Relaxed structures from a DFT study of a Si dangling bond (backed by three Si, a centre of the Pb family) near the interface of SiO2 on Si(001) under 1.5% biaxial compression

They can include metastable forms and reference structures, such as a clean host or a free molecule. Learned potentials proposed many of the starting structures, and made any amorphous part.

A periodic cell (H11O138Si266, charge -1), relaxed in HSE06:
415
Lattice="10.7253 10.7253 0 -10.7253 10.7253 0 0.5164 0.1638 30.357" pbc="T T T"
O -7.944 8.056 0.161
O 2.783 8.058 0.163
O -2.529 2.662 0.26
O -2.533 13.386 0.259
Si 1.636 6.976 0.623
Si -6.83 9.169 0.638
Si 3.897 9.172 0.639
Si -6.36 14.762 0.625
Si 4.365 14.763 0.623
Si 1.633 17.7 0.62
Si 1.274 1.28 0.733
Si 1.275 12.007 0.729
Si -1.416 3.723 0.84
Si -3.383 7.248 0.811
Si -1.714 8.959 0.79
Si -3.578 12.238 0.799
Si 7.15 12.24 0.799
Si -1.421 14.45 0.836
Si -3.385 17.973 0.812
Si -1.716 19.683 0.791
Si 2.793 5.312 1.868
Si 2.791 16.036 1.866
Si -2.512 5.427 2.018
Si -5.227 8.079 1.99
Si 0.103 8.077 2.01
Si 5.498 8.081 1.991
Si -7.927 10.756 1.992
Si 2.799 10.759 1.99
Si -2.515 16.151 2.018
Si 0.102 18.8 2.009
Si -5.13 13.439 2.085
Si 5.597 13.442 2.083
Si 0.051 2.578 2.212
Si -2.537 10.673 2.155
Si 8.188 10.673 2.155
Si 0.048 13.304 2.207
Si -6.566 6.645 3.301
Si 4.159 6.646 3.303
Si 1.483 4.021 3.364
Si -3.839 4.089 3.443
Si -1.143 6.684 3.43
Si -9.276 9.421 3.386
Si 1.451 9.424 3.384
Si -6.558 12.083 3.373
Si 4.168 12.085 3.37
Si 1.481 14.745 3.361
Si -3.841 14.814 3.443
Si -1.144 17.408 3.43
Si -3.985 9.413 3.466
Si 6.741 9.415 3.466
Si -1.229 11.974 3.573
Si 9.497 11.973 3.574
Si -7.907 8.021 4.691
Si 2.818 8.023 4.691
Si -2.554 2.693 4.825
Si 0.176 5.345 4.798
Si -5.244 5.381 4.778
Si -2.561 8.037 4.755
Si -5.274 10.763 4.829
Si 5.451 10.765 4.828
Si -7.904 13.416 4.755
Si -2.554 13.418 4.824
Si 2.82 13.416 4.753
Si -5.244 16.107 4.779
Si 0.176 16.068 4.796
Si -2.562 18.762 4.754
Si -10.567 10.676 4.875
Si 0.159 10.678 4.873
Si 1.509 6.71 6.137
Si -6.608 9.364 6.133
Si 4.116 9.366 6.132
Si -6.57 14.753 6.146
Si 4.155 14.752 6.145
Si 1.508 17.433 6.137
Si -1.179 4.009 6.169
Si -3.893 6.712 6.154
Si -1.229 9.347 6.18
Si -9.235 12.075 6.165
Si -3.909 12.092 6.186
Si 1.492 12.075 6.165
Si 6.816 12.092 6.186
Si -1.179 14.734 6.169
Si -3.894 17.439 6.154
Si -1.231 20.072 6.181
Si -2.544 5.352 7.514
Si 2.83 5.374 7.532
Si 0.138 8.017 7.522
Si -5.243 8.056 7.523
Si 5.481 8.058 7.522
Si -7.923 10.71 7.527
Si -2.554 10.73 7.535
Si 2.803 10.712 7.529
Si 8.168 10.729 7.536
Si -5.24 13.429 7.544
Si 5.484 13.427 7.545
Si -2.544 16.078 7.513
Si 2.829 16.095 7.532
Si 0.136 18.739 7.521
Si 0.143 2.669 7.552
Si 0.144 13.394 7.551
Si 1.491 4.019 8.899
Si -1.194 6.676 8.888
Si 4.163 6.715 8.922
Si -3.909 9.401 8.903
Si 1.456 9.373 8.901
Si 6.811 9.402 8.904
Si -6.585 12.071 8.878
Si -1.212 12.059 8.927
Si 4.143 12.068 8.883
Si 9.51 12.061 8.925
Si 1.492 14.739 8.901
Si -3.878 14.754 8.91
Si 6.848 14.751 8.91
Si -1.196 17.401 8.89
Si 4.163 17.435 8.92
Si 1.452 20.099 8.898
Si -2.552 8.025 10.227
Si -2.559 18.749 10.225
Si 0.146 5.342 10.269
Si 2.805 8.057 10.293
Si 0.132 10.709 10.289
Si -5.256 10.764 10.262
Si 5.468 10.761 10.273
Si -7.892 13.41 10.276
Si -2.556 13.409 10.304
Si 2.832 13.403 10.28
Si 8.166 13.405 10.307
Si -5.206 16.096 10.286
Si 0.143 16.06 10.267
Si 5.516 16.089 10.287
Si 2.799 18.776 10.286
Si 0.126 21.432 10.287
Si -3.86 6.707 11.646
Si -1.237 9.347 11.616
Si -6.594 9.437 11.635
Si 9.47 9.354 11.614
Si 1.504 12.046 11.642
Si -9.233 12.058 11.629
Si 1.482 17.385 11.646
Si -1.189 4.022 11.658
Si 1.486 6.665 11.65
Si 4.134 9.437 11.654
Si -3.955 12.101 11.671
Si 6.774 12.097 11.68
Si -1.187 14.743 11.666
Si 4.188 14.737 11.66
Si -6.544 14.752 11.656
Si -3.864 17.438 11.654
Si -5.224 8.092 12.945
Si -2.639 10.668 12.941
Si 0.167 2.664 12.995
Si -2.524 5.365 13.041
Si 2.881 5.372 13.042
Si 0.086 7.976 12.976
Si 5.505 8.093 12.966
Si 8.075 10.66 12.963
Si 0.172 13.38 12.997
Si -2.526 16.089 13.042
Si 2.87 16.078 13.034
Si 0.059 18.687 12.957
Si -7.915 10.759 13.062
Si 2.814 10.753 13.092
Si 5.466 13.438 13.138
Si -5.251 13.458 13.122
Si -1.269 11.998 14.212
Si 9.446 12.017 14.211
Si 1.46 9.264 14.302
Si 4.228 17.504 14.348
Si 1.41 20.024 14.25
Si 1.543 3.986 14.369
Si 4.217 6.8 14.378
Si -3.942 9.373 14.407
Si 6.756 9.391 14.444
Si 1.553 14.693 14.382
Si -1.207 6.688 14.457
Si -6.596 12.101 14.515
Si -3.863 14.826 14.48
Si 6.866 14.819 14.47
Si -1.222 17.419 14.467
Si 4.155 12.066 14.557
Si 0.027 10.583 15.54
Si 10.72 10.587 15.538
Si 0.229 5.335 15.726
Si 8.224 13.344 15.682
Si -2.477 13.355 15.668
Si 0.211 16.042 15.714
Si 2.779 18.79 15.654
Si -5.021 5.675 15.807
Si 5.709 5.69 15.813
Si 8.111 8.05 15.816
Si -2.581 8.06 15.806
Si 2.888 8.146 15.759
Si -5.234 10.733 15.835
Si 2.996 2.911 15.91
Si 5.403 10.642 15.936
Si 3.002 13.609 15.93
O 1.035 11.668 16.233
O -9.667 11.589 16.277
Si -0.786 3.618 16.908
Si -0.793 14.354 16.929
Si 4.175 4.55 17.013
Si 1.804 6.514 17.015
Si 4.17 15.266 17.019
Si 1.767 17.2 17.019
Si -6.802 9.496 17.068
Si -1.434 9.608 17.071
Si 9.261 9.601 17.062
Si 7.097 11.834 17.079
Si -3.576 11.866 17.087
Si 3.667 9.746 17.271
Si 0.797 1.995 17.408
O 2.316 2.572 17.42
Si 0.791 12.736 17.42
O 2.304 13.326 17.446
Si -3.911 7.024 17.45
Si 6.756 7.066 17.47
O 2.974 5.514 17.566
O -2.5 10.741 17.595
O 8.223 10.751 17.589
O 2.984 16.261 17.563
H -7.721 10.436 17.763
H -1.191 4.007 18.266
O -5.795 14.666 18.315
O 4.944 14.701 18.33
H -1.233 14.766 18.267
O 1.091 17.848 18.345
O 1.095 7.111 18.351
O -0.882 8.861 18.418
O -4.074 12.678 18.409
O 6.633 12.675 18.403
O -0.865 19.611 18.409
Si 5.155 8.492 18.518
Si -5.457 8.407 18.591
O 0.263 1.245 18.737
O 0.235 11.953 18.721
O -3.258 4.367 19.136
O -1.27 6.315 19.15
Si -0.226 7.558 19.128
Si -4.519 14.075 19.082
Si 6.209 14.067 19.085
O -3.279 15.117 19.134
O -1.287 17.064 19.133
Si -0.237 18.298 19.121
Si -2.842 5.928 19.335
Si -2.866 16.686 19.328
O 5.886 9.678 19.444
O -4.859 9.684 19.459
O -6.062 7.391 19.743
O 4.601 7.432 19.686
Si -0.018 1.249 20.32
Si -0.019 11.968 20.308
O 0.202 7.987 20.626
O -4.996 13.804 20.586
O 5.736 13.809 20.591
O 0.211 18.722 20.616
O -1.593 11.911 20.73
O 9.132 11.902 20.726
O 0.589 2.614 20.891
O -3.104 6.252 20.922
Si 5.516 10.247 20.91
Si -5.216 10.261 20.932
O -10.04 10.639 20.917
O 0.676 10.634 20.91
O 0.605 13.334 20.861
O -3.085 16.983 20.93
O -6.225 11.517 20.958
O 4.515 11.512 20.964
O 3.158 2.995 21.265
Si -6.261 7.537 21.348
Si 4.439 7.543 21.29
O 3.17 13.714 21.275
Si -6.124 13.056 21.448
Si 4.613 13.046 21.452
Si 0.043 9.293 21.553
O 6.873 10.746 21.616
O -3.856 10.762 21.617
Si 0.052 20.02 21.556
O 2.933 7.144 21.712
O 4.796 9.058 21.743
O 2.953 17.857 21.725
Si 1.678 3.306 21.839
O 1.436 4.916 21.77
O -5.933 9.068 21.759
O -1.551 9.518 21.77
O 9.187 9.517 21.782
Si 8.435 10.945 21.841
Si -2.288 10.952 21.842
Si 1.683 14.023 21.825
O 1.445 15.636 21.752
O 5.404 6.547 22.117
O -5.289 6.578 22.2
Si -3.787 6.026 22.375
Si -3.821 16.75 22.355
Si 2.25 6.013 22.626
Si 2.253 16.721 22.626
O -3.811 4.474 22.845
O -3.831 15.197 22.832
O 0.758 9.084 22.973
O -5.613 13.197 22.981
O 5.127 13.197 22.984
O 0.778 19.795 22.971
O 1.439 2.691 23.312
O -2.08 11.563 23.317
O 8.645 11.567 23.314
O 1.418 13.415 23.296
O 3.391 5.178 23.41
O 3.394 15.882 23.406
O -3.07 6.86 23.568
O -3.161 17.586 23.583
O 1.332 6.674 23.77
Si -4.608 14.161 23.806
Si 6.129 14.16 23.813
O 1.336 17.382 23.769
H 1.882 3.076 24.071
H 1.869 13.786 24.058
Si 0.662 8.069 24.213
Si 0.637 18.767 24.198
O -0.896 18.446 24.49
O -0.858 7.763 24.585
O -3.592 13.235 24.642
Si -2.745 11.869 24.745
Si 7.986 11.869 24.745
O 7.143 13.238 24.654
Si 3.855 5.02 24.934
Si -2.268 7.119 24.946
O -5.445 15.005 24.906
O 5.288 15.007 24.908
Si 3.859 15.739 24.932
Si -2.301 17.836 24.925
O -3.693 10.63 25.211
O 7.035 10.633 25.212
O 1.381 8.729 25.475
O 1.298 19.407 25.503
O 2.71 4.088 25.61
O 2.716 14.809 25.613
O 3.977 17.178 25.635
O 3.975 6.45 25.652
O -2.1 16.443 25.743
O -2.083 5.718 25.752
O -1.54 12.089 25.796
O 9.192 12.085 25.796
O -2.981 8.181 25.938
O 7.767 8.192 25.937
O -5.466 8.745 26.066
O 5.273 8.737 26.067
Si -3.991 9.405 26.227
Si 6.744 9.406 26.227
H -7.916 10.539 26.291
H 2.852 10.572 26.357
O 0.734 2.611 26.485
O 0.735 13.334 26.479
Si -6.328 7.546 26.744
Si -8.667 9.365 26.746
Si 4.406 7.547 26.754
Si 2.091 9.387 26.76
Si -0.764 2.176 26.944
Si 2.011 3.482 26.929
Si -0.764 12.903 26.94
Si 2.012 14.204 26.929
Si -1.892 5.135 27.248
Si -1.892 15.863 27.239
O -1.565 3.548 27.26
O -1.562 14.277 27.252
O 3.091 8.25 27.37
O 3.073 18.966 27.351
O -3.865 9.993 27.738
O 6.866 9.994 27.739
O 3.071 13.245 27.674
O -7.652 13.251 27.672
O -5.515 14.818 27.735
O 5.204 14.818 27.732
O 1.631 4.698 27.911
O -5.487 6.761 27.887
O 5.249 6.761 27.896
O 0.982 9.813 27.854
O 1.631 15.419 27.912
O 0.987 20.544 27.865
O -0.677 5.949 27.97
O -0.672 16.678 27.953
O -3.248 5.368 28.081
O -5.381 12.128 28.059
O 5.346 12.128 28.057
O -3.241 16.093 28.085
O -0.626 11.905 28.21
O 10.098 11.904 28.214
Si -6.206 13.48 28.341
Si 4.518 13.478 28.341
Si -4.807 16.113 28.423
Si 5.911 16.115 28.418
Si -4.632 10.912 28.825
Si 6.097 10.913 28.825
Si 0.572 5.443 28.872
Si 0.077 10.62 28.912
Si 10.799 10.62 28.919
Si 0.569 16.17 28.865
O 1.353 6.627 29.637
O -0.994 9.596 29.57
O 9.728 9.593 29.571
O -5.697 10.002 29.634
O 5.033 10.003 29.635
O 1.351 17.351 29.633
H -3.141 7.167 29.737
H -3.143 17.894 29.738
O -0.003 4.383 29.934
O -3.598 11.587 29.852
O 7.13 11.591 29.85
O -6.347 13.765 29.928
O 4.382 13.763 29.927
O -0.016 15.114 29.926
O -5.018 15.995 30.032
O 5.7 16 30.027
H 2.332 2.421 30.147
H 2.333 13.154 30.149
O -9.787 11.1 30.19
O 0.949 11.101 30.178
